Relaxed structures from a DFT study of acetone adsorbed on Si(100)-(2×1), with one H on each dimer atom

They can include metastable forms and reference structures, such as a clean host or a free molecule. Learned potentials proposed many of the starting structures, and made any amorphous part.

A slab (C3H30OSi56), relaxed in r2SCAN+rVV10 with the first 32 atoms held:
90
Lattice="10.8715 0 0 0 10.8715 0 0 0 31" pbc="T T F"
H 0.806 0.806 5.006
H 6.239 0.804 5
H 1.912 1.912 5.006
H 7.35 1.914 5
H 3.524 3.524 5.006
H 8.957 3.522 5
H 4.63 4.63 5.006
H 10.068 4.632 5
H 0.804 6.239 5
H 6.242 6.242 5.006
H 7.348 7.348 5.006
H 1.914 7.35 5
H 3.522 8.957 5
H 8.959 8.959 5.006
H 4.632 10.068 5
H 10.066 10.066 5.006
Si 0 0 5.928
Si 5.436 0 5.928
Si 2.718 2.718 5.928
Si 8.154 2.718 5.928
Si 0 5.436 5.928
Si 5.436 5.436 5.928
Si 2.718 8.154 5.928
Si 8.154 8.154 5.928
Si 4.077 1.359 7.287
Si 9.513 1.359 7.287
Si 1.359 4.077 7.287
Si 6.795 4.077 7.287
Si 4.077 6.795 7.287
Si 9.513 6.795 7.287
Si 1.359 9.513 7.287
Si 6.795 9.513 7.287
Si 8.131 0.022 8.643
Si 5.458 2.695 8.643
Si 10.85 2.741 8.643
Si 8.177 5.414 8.643
Si 2.695 5.46 8.644
Si 0.025 8.131 8.644
Si 5.412 8.177 8.644
Si 2.741 10.847 8.644
Si 1.358 1.357 9.918
Si 4.079 4.08 9.918
Si 6.793 6.794 9.918
Si 9.515 9.514 9.918
Si 6.792 1.356 10.081
Si 9.516 4.08 10.081
Si 1.366 6.802 10.086
Si 4.07 9.506 10.086
Si 2.718 2.718 11.229
Si 5.43 5.442 11.239
Si 8.154 8.154 11.229
Si 0.006 10.866 11.239
Si 8.154 2.718 11.472
Si 0.007 5.443 11.479
Si 2.718 8.154 11.505
Si 5.429 10.865 11.48
Si 9.584 1.288 12.713
Si 3.997 1.43 12.719
Si 1.439 4.007 12.719
Si 6.723 4.149 12.713
Si 4.154 6.719 12.747
Si 9.443 6.875 12.72
Si 6.865 9.433 12.72
Si 1.283 9.59 12.747
Si 2.197 0.525 13.943
Si 0.497 2.225 13.929
Si 4.939 3.212 13.929
Si 3.239 4.912 13.943
Si 7.66 5.933 13.929
Si 5.961 7.633 13.943
Si 10.348 8.675 13.943
Si 8.648 10.374 13.929
O 2.726 8.161 15.196
H 0.12 2.604 15.325
H 5.317 2.833 15.325
H 8.04 5.555 15.325
H 8.269 10.752 15.326
H 2.556 0.205 15.354
H 2.879 5.233 15.354
H 5.641 7.991 15.355
H 10.67 8.316 15.355
C 2.727 8.163 16.411
H 1.21 6.653 16.548
H 4.246 9.673 16.54
C 1.829 7.255 17.207
C 3.626 9.074 17.202
H 2.433 6.604 17.844
H 3.022 9.729 17.836
H 1.197 7.848 17.873
H 4.258 8.485 17.872

A slab (C3H30OSi56), relaxed in r2SCAN+rVV10 with the first 32 atoms held:
90
Lattice="10.8715 0 0 0 10.8715 0 0 0 31" pbc="T T F"
H 0.806 0.806 5.006
H 6.239 0.804 5
H 1.912 1.912 5.006
H 7.35 1.914 5
H 3.524 3.524 5.006
H 8.957 3.522 5
H 4.63 4.63 5.006
H 10.068 4.632 5
H 0.804 6.239 5
H 6.242 6.242 5.006
H 7.348 7.348 5.006
H 1.914 7.35 5
H 3.522 8.957 5
H 8.959 8.959 5.006
H 4.632 10.068 5
H 10.066 10.066 5.006
Si 0 0 5.928
Si 5.436 0 5.928
Si 2.718 2.718 5.928
Si 8.154 2.718 5.928
Si 0 5.436 5.928
Si 5.436 5.436 5.928
Si 2.718 8.154 5.928
Si 8.154 8.154 5.928
Si 4.077 1.359 7.287
Si 9.513 1.359 7.287
Si 1.359 4.077 7.287
Si 6.795 4.077 7.287
Si 4.077 6.795 7.287
Si 9.513 6.795 7.287
Si 1.359 9.513 7.287
Si 6.795 9.513 7.287
Si 8.128 0.024 8.643
Si 5.456 2.695 8.644
Si 10.851 2.741 8.645
Si 8.18 5.413 8.643
Si 2.695 5.457 8.644
Si 0.024 8.127 8.642
Si 5.413 8.18 8.643
Si 2.742 10.851 8.645
Si 1.364 1.364 9.923
Si 4.074 4.074 9.922
Si 6.797 6.796 9.912
Si 9.511 9.51 9.909
Si 6.79 1.359 10.084
Si 9.516 4.077 10.085
Si 1.36 6.791 10.084
Si 4.078 9.517 10.085
Si 5.44 5.436 11.224
Si 8.154 8.154 11.23
Si -0.001 10.866 11.219
Si 2.72 2.72 11.255
Si 5.431 0.006 11.494
Si 8.15 2.72 11.478
Si 0.005 5.432 11.493
Si 2.72 8.153 11.478
Si 9.587 1.278 12.704
Si 6.712 4.15 12.719
Si 4.153 6.714 12.712
Si 9.436 6.871 12.723
Si 6.87 9.436 12.724
Si 1.284 9.591 12.711
Si 4.003 1.441 12.755
Si 1.44 4.005 12.754
Si 0.495 2.195 13.935
Si 7.644 5.94 13.935
Si 5.94 7.643 13.935
Si 10.368 8.663 13.933
Si 8.664 10.366 13.934
Si 2.204 0.495 13.952
Si 4.939 3.234 13.97
Si 3.239 4.941 13.964
H 2.557 0.066 15.335
H 0.045 2.547 15.315
H 5.37 2.868 15.348
H 2.88 5.397 15.335
H 8.021 5.564 15.332
H 5.561 8.017 15.331
H 10.747 8.291 15.331
H 8.296 10.75 15.331
O 2.774 2.733 16.45
H 1.177 4.654 16.923
C 1.911 2.674 17.301
H 0.713 0.957 17.602
C 1.069 3.868 17.666
H 0.02 3.587 17.778
H 2.436 0.691 17.922
C 1.617 1.395 18.038
H 1.402 4.244 18.639
H 1.405 1.579 19.092

A slab (C3H30OSi56), relaxed in r2SCAN+rVV10 with the first 32 atoms held:
90
Lattice="10.8715 0 0 0 10.8715 0 0 0 31" pbc="T T F"
H 0.806 0.806 5.006
H 6.239 0.804 5
H 1.912 1.912 5.006
H 7.35 1.914 5
H 3.524 3.524 5.006
H 8.957 3.522 5
H 4.63 4.63 5.006
H 10.068 4.632 5
H 0.804 6.239 5
H 6.242 6.242 5.006
H 7.348 7.348 5.006
H 1.914 7.35 5
H 3.522 8.957 5
H 8.959 8.959 5.006
H 4.632 10.068 5
H 10.066 10.066 5.006
Si 0 0 5.928
Si 5.436 0 5.928
Si 2.718 2.718 5.928
Si 8.154 2.718 5.928
Si 0 5.436 5.928
Si 5.436 5.436 5.928
Si 2.718 8.154 5.928
Si 8.154 8.154 5.928
Si 4.077 1.359 7.287
Si 9.513 1.359 7.287
Si 1.359 4.077 7.287
Si 6.795 4.077 7.287
Si 4.077 6.795 7.287
Si 9.513 6.795 7.287
Si 1.359 9.513 7.287
Si 6.795 9.513 7.287
Si 8.131 0.023 8.643
Si 5.459 2.695 8.643
Si 10.849 2.743 8.644
Si 8.175 5.415 8.644
Si 2.695 5.458 8.645
Si 0.025 8.129 8.644
Si 5.413 8.176 8.644
Si 2.74 10.851 8.643
Si 1.362 1.364 9.918
Si 4.078 4.076 9.919
Si 6.792 6.792 9.922
Si 9.513 9.51 9.916
Si 6.796 1.359 10.083
Si 9.515 4.083 10.082
Si 1.358 6.793 10.086
Si 4.073 9.511 10.079
Si 0.001 0.001 11.226
Si 2.723 2.721 11.24
Si 5.432 5.432 11.241
Si 8.156 8.15 11.235
Si 8.158 2.722 11.478
Si 0.003 5.434 11.492
Si 2.719 8.151 11.483
Si 5.434 10.867 11.476
Si 9.591 1.287 12.714
Si 4.007 1.427 12.723
Si 1.442 4.004 12.738
Si 6.724 4.149 12.726
Si 4.142 6.713 12.734
Si 9.437 6.872 12.736
Si 6.865 9.433 12.718
Si 1.282 9.59 12.72
Si 2.215 0.502 13.94
Si 0.511 2.201 13.939
Si 4.952 3.2 13.947
Si 7.643 5.942 13.949
Si 5.94 7.645 13.941
Si 10.348 8.687 13.935
Si 8.646 10.381 13.928
Si 3.253 4.902 13.974
H 1.895 6.992 15.113
H 2.588 0.119 15.335
H 0.124 2.558 15.336
H 5.33 2.823 15.341
H 8.017 5.566 15.345
H 5.574 8.034 15.336
H 10.708 8.363 15.346
H 8.275 10.756 15.325
H 0.239 5.176 15.369
O 2.941 5.255 15.554
C 2.01 6.282 15.949
C 0.671 5.643 16.258
H 10.834 6.387 16.626
H 3.573 7.434 16.881
H 0.799 4.872 17.021
C 2.601 7.012 17.135
H 1.939 7.821 17.45
H 2.73 6.32 17.97

A slab (C3H30OSi56), relaxed in r2SCAN+rVV10 with the first 32 atoms held:
90
Lattice="10.8715 0 0 0 10.8715 0 0 0 31" pbc="T T F"
H 0.806 0.806 5.006
H 6.239 0.804 5
H 1.912 1.912 5.006
H 7.35 1.914 5
H 3.524 3.524 5.006
H 8.957 3.522 5
H 4.63 4.63 5.006
H 10.068 4.632 5
H 0.804 6.239 5
H 6.242 6.242 5.006
H 7.348 7.348 5.006
H 1.914 7.35 5
H 3.522 8.957 5
H 8.959 8.959 5.006
H 4.632 10.068 5
H 10.066 10.066 5.006
Si 0 0 5.928
Si 5.436 0 5.928
Si 2.718 2.718 5.928
Si 8.154 2.718 5.928
Si 0 5.436 5.928
Si 5.436 5.436 5.928
Si 2.718 8.154 5.928
Si 8.154 8.154 5.928
Si 4.077 1.359 7.287
Si 9.513 1.359 7.287
Si 1.359 4.077 7.287
Si 6.795 4.077 7.287
Si 4.077 6.795 7.287
Si 9.513 6.795 7.287
Si 1.359 9.513 7.287
Si 6.795 9.513 7.287
Si 8.131 0.023 8.643
Si 5.459 2.695 8.643
Si 10.849 2.743 8.644
Si 8.175 5.414 8.644
Si 2.695 5.458 8.645
Si 0.025 8.129 8.644
Si 5.413 8.176 8.644
Si 2.74 10.851 8.642
Si 1.362 1.365 9.918
Si 4.078 4.077 9.919
Si 6.792 6.792 9.922
Si 9.513 9.51 9.916
Si 6.796 1.359 10.083
Si 9.515 4.083 10.082
Si 1.358 6.793 10.086
Si 4.073 9.511 10.079
Si 0.002 0.001 11.226
Si 2.723 2.721 11.24
Si 5.432 5.432 11.241
Si 8.156 8.15 11.235
Si 8.158 2.722 11.478
Si 0.003 5.434 11.492
Si 2.719 8.152 11.483
Si 5.434 10.866 11.477
Si 9.592 1.287 12.714
Si 4.007 1.427 12.723
Si 1.442 4.004 12.738
Si 6.724 4.149 12.725
Si 4.143 6.714 12.734
Si 9.437 6.872 12.736
Si 6.865 9.433 12.718
Si 1.283 9.591 12.719
Si 2.215 0.502 13.941
Si 0.511 2.202 13.939
Si 4.952 3.2 13.946
Si 7.644 5.942 13.948
Si 5.94 7.645 13.941
Si 10.35 8.686 13.934
Si 8.647 10.38 13.928
Si 3.254 4.903 13.974
H 1.929 7.017 15.153
H 2.588 0.118 15.335
H 0.124 2.56 15.335
H 5.328 2.824 15.341
H 0.244 5.218 15.327
H 8.018 5.566 15.345
H 5.573 8.032 15.336
H 10.711 8.36 15.344
H 8.276 10.755 15.325
O 2.948 5.255 15.555
C 2.022 6.279 15.967
C 0.671 5.646 16.237
H 10.839 6.385 16.624
H 0.78 4.846 16.972
H 3.584 7.38 16.962
C 2.603 6.961 17.187
H 1.946 7.767 17.52
H 2.712 6.24 18
